Relaxed structures from a DFT study of interstitial F at the metastable form of the coincidence interface of Al-terminated θ-CuAl2(001) with Ta-terminated WC-type TaN(0001)

They can include metastable forms and reference structures, such as a clean host or a free molecule. Learned potentials proposed many of the starting structures, and made any amorphous part.

A slab (Al62Cu31FN45Ta60), relaxed in r2SCAN with the first 48 atoms held:
199
Lattice="6.0007 6.0007 0 -12.0015 6.0007 0 0 0 35.87" pbc="T T F"
N 1.967 2.003 13.746
N -9.244 5.205 13.701
N -1.64 5.608 13.749
N 5.959 5.995 13.748
N -4.458 6.418 13.737
N -7.236 7.208 13.728
N -5.248 9.198 13.729
N -0.849 2.811 13.8
N -3.647 3.6 13.75
N 3.955 4.006 13.758
N -6.449 4.395 13.77
N 1.171 4.793 13.791
N 3.167 6.791 13.792
N 0.359 7.603 13.777
N -2.434 8.411 13.771
Ta -2.058 4.021 15.233
Ta -4.83 4.807 15.187
Ta -7.667 5.622 15.172
Ta -0.032 5.969 15.22
Ta -10.415 6.375 15.155
Ta -2.847 6.792 15.186
Ta 1.994 7.993 15.224
Ta -8.406 8.381 15.191
Ta -3.663 9.628 15.174
Ta -6.42 10.367 15.196
Ta -1.217 1.165 15.271
Ta 0.796 3.179 15.269
Ta 2.786 5.175 15.32
Ta -5.641 7.603 15.251
Ta -0.816 8.777 15.311
Cu -6.507 4.689 17.241
Cu -2.725 8.471 17.238
Cu -9.609 7.434 17.337
Cu -5.468 11.582 17.341
Cu -2.266 2.542 17.418
Cu -0.575 4.23 17.422
Al -4.4 3.554 17.631
Al -8.997 4.958 17.6
Al -4.42 6.395 17.588
Al -1.588 6.365 17.612
Al 1.157 6.792 17.597
Al -7.696 9.639 17.56
Al -7.13 7.01 17.697
Al -5.054 9.099 17.7
Al 0.059 1.906 17.804
Al 1.781 4.058 17.799
Al 3.898 6.176 17.794
Al -0.806 8.773 18.719
Ta -1.244 1.205 6.514
Ta 0.756 3.206 6.514
Ta -2.042 4.003 6.514
Ta -4.841 4.802 6.507
Ta 2.757 5.206 6.514
Ta -7.642 5.603 6.5
Ta -0.041 6.003 6.515
Ta -10.445 6.406 6.503
Ta -2.84 6.802 6.507
Ta -5.642 7.604 6.5
Ta 1.959 8.003 6.515
Ta -8.445 8.406 6.504
Ta -0.84 8.802 6.508
Ta -3.642 9.604 6.5
Ta -6.445 10.406 6.504
N 1.955 2.007 7.98
N -0.843 2.805 7.99
N -3.642 3.602 7.987
N 3.955 4.007 7.981
N -6.442 4.402 7.979
N 1.157 4.805 7.99
N -9.245 5.205 7.973
N -1.641 5.603 7.987
N 5.955 6.007 7.98
N -4.442 6.403 7.978
N 3.157 6.805 7.991
N -7.245 7.206 7.973
N 0.358 7.604 7.988
N -2.441 8.404 7.979
N -5.245 9.206 7.974
Ta -1.239 1.199 9.416
Ta 0.762 3.2 9.416
Ta -2.037 3.998 9.415
Ta -4.837 4.797 9.406
Ta 2.762 5.2 9.417
Ta -7.637 5.598 9.396
Ta -0.036 5.998 9.416
Ta -10.44 6.4 9.399
Ta -2.836 6.798 9.405
Ta -5.637 7.599 9.397
Ta 1.964 7.998 9.416
Ta -8.439 8.401 9.401
Ta -0.836 8.798 9.41
Ta -3.637 9.599 9.396
Ta -6.439 10.401 9.402
N -9.241 5.202 10.846
N 1.957 2.007 10.859
N -0.841 2.802 10.879
N -3.64 3.599 10.87
N 3.957 4.005 10.863
N -6.441 4.398 10.861
N 1.161 4.802 10.88
N -1.638 5.602 10.87
N 5.956 6.005 10.86
N -4.441 6.402 10.858
N 3.16 6.801 10.881
N -7.241 7.203 10.851
N 0.36 7.602 10.875
N -2.436 8.402 10.861
N -5.242 9.202 10.851
Ta -1.239 1.201 12.338
Ta 0.761 3.2 12.336
Ta -2.037 3.998 12.325
Ta -4.84 4.798 12.311
Ta 2.763 5.199 12.34
Ta -7.637 5.597 12.295
Ta -0.035 6 12.329
Ta -10.441 6.402 12.293
Ta -2.837 6.801 12.311
Ta -5.639 7.6 12.303
Ta 1.962 7.997 12.33
Ta -8.439 8.402 12.305
Ta -0.837 8.799 12.333
Ta -3.636 9.598 12.295
Ta -6.441 10.4 12.306
Cu -3.446 1.905 19.341
Cu -8.825 8.337 19.331
Cu -6.388 10.779 19.312
Cu -5.937 5.187 19.445
Cu 0.037 5.403 19.352
Cu -3.208 7.897 19.447
Al -1.932 3.881 19.833
Al -10.265 6.223 19.894
Al -1.157 1.076 20.353
Al 0.885 3.119 20.371
Al -8.303 4.279 20.603
Al -7.066 7.127 20.646
Al -5.139 9.059 20.621
Al 3.753 4.212 20.721
Al -3.871 5.841 20.714
Al 1.903 6.049 20.744
Al -5.164 3.09 20.751
Al -1.12 7.138 20.758
Cu -6.068 11.167 21.644
Cu -3.08 2.161 21.696
Cu -0.2 5.052 21.714
Cu -9.181 8.042 21.672
Cu -6.131 5.115 21.82
Cu -3.145 8.115 21.82
Al 0.82 1.163 22.877
Al -1.082 3.048 22.924
Al 1.863 4.124 22.923
Al 3.847 6.102 22.906
Al -7.064 9.042 22.898
Al -4.064 10.194 22.937
Al -4.08 4.183 23.03
Al -8.18 6.055 22.992
Al -2.213 6.053 23.026
Al -5.159 7.124 22.973
Al 0.784 7.173 22.966
Al -1.134 9.113 22.996
Cu -3.141 2.11 24.124
Cu -9.139 8.108 24.087
Cu -6.136 11.129 24.05
Cu -0.157 5.114 24.159
Cu -3.157 8.122 24.246
Cu -6.153 5.127 24.256
Al -5.208 3.049 25.243
Al 3.814 4.147 25.186
Al -2.195 4.166 25.249
Al 1.904 6.038 25.195
Al -10.064 6.052 25.216
Al -5.208 9.086 25.18
Al -1.091 1.151 25.276
Al 0.788 3.05 25.277
Al -7.114 7.165 25.322
Al -1.118 7.163 25.266
Al -4.138 6.097 25.437
Al -8.177 4.131 25.459
Cu -6.165 11.021 26.486
Cu -3.238 1.983 26.637
Cu -9.131 8.168 26.569
Cu -6.144 5.039 26.747
Cu -3.209 8.109 26.71
Cu -0.031 5.15 26.756
Al -3.911 4.085 27.449
Al 0.352 7.601 27.397
Al -1.16 3.005 27.521
Al 0.879 0.991 27.557
Al -2.18 6.005 27.557
Al -8.234 6.129 27.561
Al -6.055 8.492 27.631
Cu 4.46 6.563 27.731
Al -4.157 10.381 27.656
Al 3.991 4.103 27.933
Al 1.385 3.506 27.975
Al 2.167 5.959 27.982
Al -1.674 9.561 28.153
Al -4.731 6.341 28.299
F -0.335 8.481 28.826
Al -3.785 8.435 29.364

A slab (Al62Cu31FN45Ta60), relaxed in r2SCAN with the first 48 atoms held:
199
Lattice="6.0007 6.0007 0 -12.0015 6.0007 0 0 0 35.87" pbc="T T F"
N 1.967 2.003 13.746
N -9.244 5.205 13.701
N -1.64 5.608 13.749
N 5.959 5.995 13.748
N -4.458 6.418 13.737
N -7.236 7.208 13.728
N -5.248 9.198 13.729
N -0.849 2.811 13.8
N -3.647 3.6 13.75
N 3.955 4.006 13.758
N -6.449 4.395 13.77
N 1.171 4.793 13.791
N 3.167 6.791 13.792
N 0.359 7.603 13.777
N -2.434 8.411 13.771
Ta -2.058 4.021 15.233
Ta -4.83 4.807 15.187
Ta -7.667 5.622 15.172
Ta -0.032 5.969 15.22
Ta -10.415 6.375 15.155
Ta -2.847 6.792 15.186
Ta 1.994 7.993 15.224
Ta -8.406 8.381 15.191
Ta -3.663 9.628 15.174
Ta -6.42 10.367 15.196
Ta -1.217 1.165 15.271
Ta 0.796 3.179 15.269
Ta 2.786 5.175 15.32
Ta -5.641 7.603 15.251
Ta -0.816 8.777 15.311
Cu -6.507 4.689 17.241
Cu -2.725 8.471 17.238
Cu -9.609 7.434 17.337
Cu -5.468 11.582 17.341
Cu -2.266 2.542 17.418
Cu -0.575 4.23 17.422
Al -4.4 3.554 17.631
Al -8.997 4.958 17.6
Al -4.42 6.395 17.588
Al -1.588 6.365 17.612
Al 1.157 6.792 17.597
Al -7.696 9.639 17.56
Al -7.13 7.01 17.697
Al -5.054 9.099 17.7
Al 0.059 1.906 17.804
Al 1.781 4.058 17.799
Al 3.898 6.176 17.794
Al -0.806 8.773 18.719
Ta -1.244 1.205 6.514
Ta 0.756 3.205 6.514
Ta -2.042 4.003 6.514
Ta -4.841 4.802 6.507
Ta 2.757 5.205 6.515
Ta -7.642 5.603 6.5
Ta -0.041 6.003 6.515
Ta -10.445 6.406 6.503
Ta -2.84 6.802 6.507
Ta -5.642 7.604 6.5
Ta 1.959 8.003 6.515
Ta -8.445 8.406 6.504
Ta -0.84 8.802 6.508
Ta -3.642 9.604 6.5
Ta -6.445 10.406 6.504
N 1.955 2.007 7.98
N -0.843 2.804 7.99
N -3.642 3.602 7.987
N 3.955 4.007 7.981
N -6.442 4.402 7.979
N 1.157 4.805 7.99
N -9.245 5.205 7.973
N -1.641 5.603 7.987
N 5.955 6.007 7.98
N -4.442 6.403 7.978
N 3.157 6.805 7.991
N -7.245 7.206 7.974
N 0.358 7.604 7.988
N -2.441 8.404 7.979
N -5.245 9.206 7.974
Ta -1.239 1.199 9.416
Ta 0.762 3.2 9.416
Ta -2.037 3.998 9.415
Ta -4.837 4.797 9.406
Ta 2.762 5.2 9.417
Ta -7.637 5.598 9.396
Ta -0.036 5.998 9.416
Ta -10.44 6.4 9.399
Ta -2.836 6.798 9.406
Ta -5.637 7.599 9.397
Ta 1.964 7.998 9.416
Ta -8.439 8.401 9.401
Ta -0.836 8.798 9.41
Ta -3.637 9.599 9.396
Ta -6.439 10.401 9.402
N -9.241 5.201 10.846
N 1.957 2.006 10.859
N -0.841 2.802 10.879
N -3.64 3.599 10.87
N 3.957 4.005 10.863
N -6.441 4.398 10.861
N 1.161 4.802 10.88
N -1.638 5.601 10.87
N 5.956 6.005 10.86
N -4.441 6.402 10.858
N 3.16 6.801 10.881
N -7.24 7.203 10.851
N 0.36 7.602 10.875
N -2.436 8.402 10.861
N -5.242 9.202 10.851
Ta -1.239 1.201 12.338
Ta 0.761 3.2 12.337
Ta -2.037 3.998 12.325
Ta -4.84 4.797 12.311
Ta 2.763 5.2 12.34
Ta -7.637 5.597 12.295
Ta -0.035 6 12.329
Ta -10.441 6.402 12.293
Ta -2.836 6.801 12.311
Ta -5.639 7.6 12.303
Ta 1.962 7.996 12.33
Ta -8.439 8.402 12.305
Ta -0.837 8.799 12.333
Ta -3.636 9.598 12.295
Ta -6.441 10.401 12.306
Cu 0.037 5.408 19.343
Cu -8.816 8.347 19.322
Cu -6.386 10.788 19.32
Cu -3.43 1.891 19.361
Cu -5.899 5.173 19.434
Cu -3.225 7.865 19.431
Al -1.915 3.863 19.828
Al -10.277 6.228 19.89
Al -1.15 1.075 20.407
Al 0.885 3.12 20.385
Al -8.319 4.264 20.593
Al -7.068 7.111 20.621
Al -5.153 9.064 20.623
Al 3.764 4.212 20.734
Al -3.851 5.793 20.736
Al -5.168 3.064 20.757
Al 1.89 6.036 20.753
Al -1.131 7.134 20.751
Cu -9.181 8.025 21.647
Cu -3.119 2.109 21.744
Cu -0.229 5.047 21.695
Cu -6.078 11.149 21.685
Cu -6.147 5.102 21.792
Cu -3.173 8.102 21.792
Al 0.808 1.152 22.853
Al -1.104 3.018 22.892
Al 1.856 4.142 22.894
Al -8.209 6.039 22.948
Al -7.072 9.075 22.93
Al -2.256 6.05 23.034
Al 3.869 6.078 22.962
Al -5.205 7.126 22.955
Al 0.776 7.162 23.021
Al -1.139 9.084 22.959
Al -4.099 10.173 22.969
Al -4.118 4.129 23.069
Cu -9.177 8.13 24.041
Cu -0.209 5.113 24.095
Cu -3.143 2.068 24.174
Cu -6.153 5.106 24.214
Cu -3.203 8.121 24.187
Cu -6.096 11.152 24.163
Al 3.809 4.228 25.146
Al 0.759 3.098 25.209
Al -7.19 7.147 25.241
Al -8.169 4.145 25.29
Al -2.266 4.12 25.251
Al -10.019 6.124 25.251
Al -1.157 7.202 25.337
Al -5.271 9.07 25.293
Al -1.108 1.13 25.379
Al -5.206 3.039 25.402
Al 1.795 6.042 25.387
Al -4.132 6.06 25.376
Cu -0.336 5.11 26.529
Cu -9.11 8.368 26.508
Cu -3.305 8.142 26.581
Cu -3.226 1.956 26.712
Cu -6.211 5.171 26.712
Cu -5.832 11.118 26.709
Al 0.856 1.4 27.432
Al -3.938 4.168 27.535
Al -1.229 3.108 27.628
Al -9.346 4.727 27.625
Al 0.578 7.117 27.706
Al -1.12 9.055 27.677
Al 1.433 4.035 27.77
Al -2.131 6.246 27.779
Al 4.13 4.146 27.856
Cu 4.622 6.646 27.859
Al -7.433 7.211 27.871
Al -4.768 6.643 28.06
Al -5.418 9.165 28.163
F -8.603 6.05 28.72
Al 2.593 6.175 28.929
Al -3.138 8.433 29.259

A slab (Al62Cu31N45Ta60), relaxed in r2SCAN with the first 48 atoms held:
198
Lattice="6.0007 6.0007 0 -12.0015 6.0007 0 0 0 35.87" pbc="T T F"
N 1.967 2.003 13.746
N -9.244 5.205 13.701
N -1.64 5.608 13.749
N 5.959 5.995 13.748
N -4.458 6.418 13.737
N -7.236 7.208 13.728
N -5.248 9.198 13.729
N -0.849 2.811 13.8
N -3.647 3.6 13.75
N 3.955 4.006 13.758
N -6.449 4.395 13.77
N 1.171 4.793 13.791
N 3.167 6.791 13.792
N 0.359 7.603 13.777
N -2.434 8.411 13.771
Ta -2.058 4.021 15.233
Ta -4.83 4.807 15.187
Ta -7.667 5.622 15.172
Ta -0.032 5.969 15.22
Ta -10.415 6.375 15.155
Ta -2.847 6.792 15.186
Ta 1.994 7.993 15.224
Ta -8.406 8.381 15.191
Ta -3.663 9.628 15.174
Ta -6.42 10.367 15.196
Ta -1.217 1.165 15.271
Ta 0.796 3.179 15.269
Ta 2.786 5.175 15.32
Ta -5.641 7.603 15.251
Ta -0.816 8.777 15.311
Cu -6.507 4.689 17.241
Cu -2.725 8.471 17.238
Cu -9.609 7.434 17.337
Cu -5.468 11.582 17.341
Cu -2.266 2.542 17.418
Cu -0.575 4.23 17.422
Al -4.4 3.554 17.631
Al -8.997 4.958 17.6
Al -4.42 6.395 17.588
Al -1.588 6.365 17.612
Al 1.157 6.792 17.597
Al -7.696 9.639 17.56
Al -7.13 7.01 17.697
Al -5.054 9.099 17.7
Al 0.059 1.906 17.804
Al 1.781 4.058 17.799
Al 3.898 6.176 17.794
Al -0.806 8.773 18.719
Ta -1.244 1.205 6.514
Ta 0.756 3.206 6.514
Ta -2.042 4.003 6.514
Ta -4.841 4.802 6.507
Ta 2.757 5.206 6.515
Ta -7.642 5.603 6.5
Ta -0.041 6.003 6.515
Ta -10.445 6.406 6.503
Ta -2.84 6.802 6.507
Ta -5.642 7.604 6.5
Ta 1.959 8.003 6.515
Ta -8.445 8.406 6.504
Ta -0.84 8.802 6.508
Ta -3.642 9.604 6.5
Ta -6.445 10.406 6.504
N 1.955 2.007 7.98
N -0.843 2.805 7.99
N -3.642 3.602 7.987
N 3.955 4.007 7.981
N -6.442 4.402 7.979
N 1.157 4.805 7.99
N -9.245 5.205 7.973
N -1.641 5.603 7.987
N 5.955 6.007 7.98
N -4.442 6.403 7.978
N 3.157 6.805 7.991
N -7.245 7.206 7.974
N 0.358 7.604 7.989
N -2.441 8.404 7.979
N -5.245 9.206 7.974
Ta -1.239 1.199 9.416
Ta 0.762 3.2 9.416
Ta -2.037 3.998 9.415
Ta -4.837 4.797 9.406
Ta 2.762 5.2 9.417
Ta -7.637 5.598 9.396
Ta -0.036 5.998 9.416
Ta -10.44 6.4 9.399
Ta -2.836 6.798 9.406
Ta -5.637 7.599 9.397
Ta 1.964 7.998 9.416
Ta -8.439 8.401 9.401
Ta -0.836 8.798 9.41
Ta -3.637 9.599 9.396
Ta -6.439 10.401 9.402
N -9.241 5.202 10.846
N 1.957 2.006 10.859
N -0.841 2.802 10.879
N -3.64 3.599 10.871
N 3.957 4.005 10.863
N -6.441 4.398 10.861
N 1.161 4.802 10.88
N -1.638 5.601 10.87
N 5.956 6.005 10.86
N -4.441 6.402 10.858
N 3.16 6.801 10.881
N -7.241 7.203 10.851
N 0.36 7.602 10.876
N -2.436 8.402 10.862
N -5.242 9.202 10.851
Ta -1.239 1.201 12.338
Ta 0.761 3.2 12.336
Ta -2.037 3.998 12.325
Ta -4.84 4.798 12.311
Ta 2.763 5.2 12.34
Ta -7.637 5.597 12.295
Ta -0.035 6 12.329
Ta -10.441 6.402 12.293
Ta -2.837 6.801 12.311
Ta -5.639 7.6 12.303
Ta 1.962 7.997 12.33
Ta -8.439 8.402 12.305
Ta -0.837 8.799 12.333
Ta -3.636 9.598 12.295
Ta -6.441 10.401 12.306
Cu 0.039 5.408 19.347
Cu -8.814 8.346 19.318
Cu -6.385 10.786 19.316
Cu -3.435 1.892 19.362
Cu -5.908 5.176 19.438
Cu -3.224 7.864 19.432
Al -1.914 3.862 19.832
Al -10.273 6.234 19.881
Al -1.154 1.078 20.401
Al 0.885 3.122 20.388
Al -8.313 4.264 20.587
Al -7.067 7.113 20.626
Al -5.148 9.064 20.617
Al 3.758 4.217 20.722
Al -3.849 5.792 20.733
Al -5.169 3.068 20.762
Al 1.886 6.041 20.762
Al -1.132 7.134 20.753
Cu -9.177 8.03 21.639
Cu -3.119 2.117 21.747
Cu -0.233 5.051 21.703
Cu -6.075 11.155 21.669
Cu -6.142 5.104 21.798
Cu -3.168 8.101 21.792
Al 0.808 1.172 22.841
Al -1.107 3.028 22.903
Al 1.852 4.146 22.901
Al -7.067 9.075 22.917
Al -4.086 10.18 22.949
Al -2.252 6.049 23.044
Al -8.197 6.052 22.959
Al 3.865 6.086 22.954
Al -5.197 7.12 22.968
Al 0.785 7.161 23.033
Al -1.126 9.08 22.964
Al -4.117 4.13 23.083
Cu -9.163 8.144 24.031
Cu -0.202 5.111 24.111
Cu -6.095 11.158 24.118
Cu -3.134 2.068 24.184
Cu -6.151 5.109 24.226
Cu -3.187 8.119 24.186
Al 3.819 4.245 25.142
Al 0.78 3.082 25.227
Al -10.02 6.136 25.209
Al -7.168 7.169 25.246
Al -5.239 9.086 25.246
Al -8.178 4.147 25.277
Al -2.264 4.119 25.277
Al -1.146 7.198 25.346
Al -1.078 1.13 25.375
Al -5.196 3.04 25.419
Al -4.13 6.069 25.396
Al 1.8 6.052 25.396
Cu -9.083 8.379 26.495
Cu -0.328 5.101 26.553
Cu -3.296 8.178 26.594
Cu -5.866 11.108 26.608
Cu -3.185 1.964 26.739
Cu -6.247 5.171 26.738
Al -3.938 4.177 27.548
Al 1.051 1.258 27.566
Al -1.101 3.03 27.582
Al -9.219 4.88 27.672
Al 0.6 7.111 27.718
Al -1.11 9.039 27.688
Al 1.479 4.025 27.753
Al -2.135 6.266 27.786
Cu 4.724 6.631 27.87
Al -7.509 7.131 27.912
Al -7.822 10.132 27.859
Al -4.777 6.643 28.092
Al -5.368 9.185 28.084
Al 2.657 6.188 28.872
Al -3.145 8.475 29.268
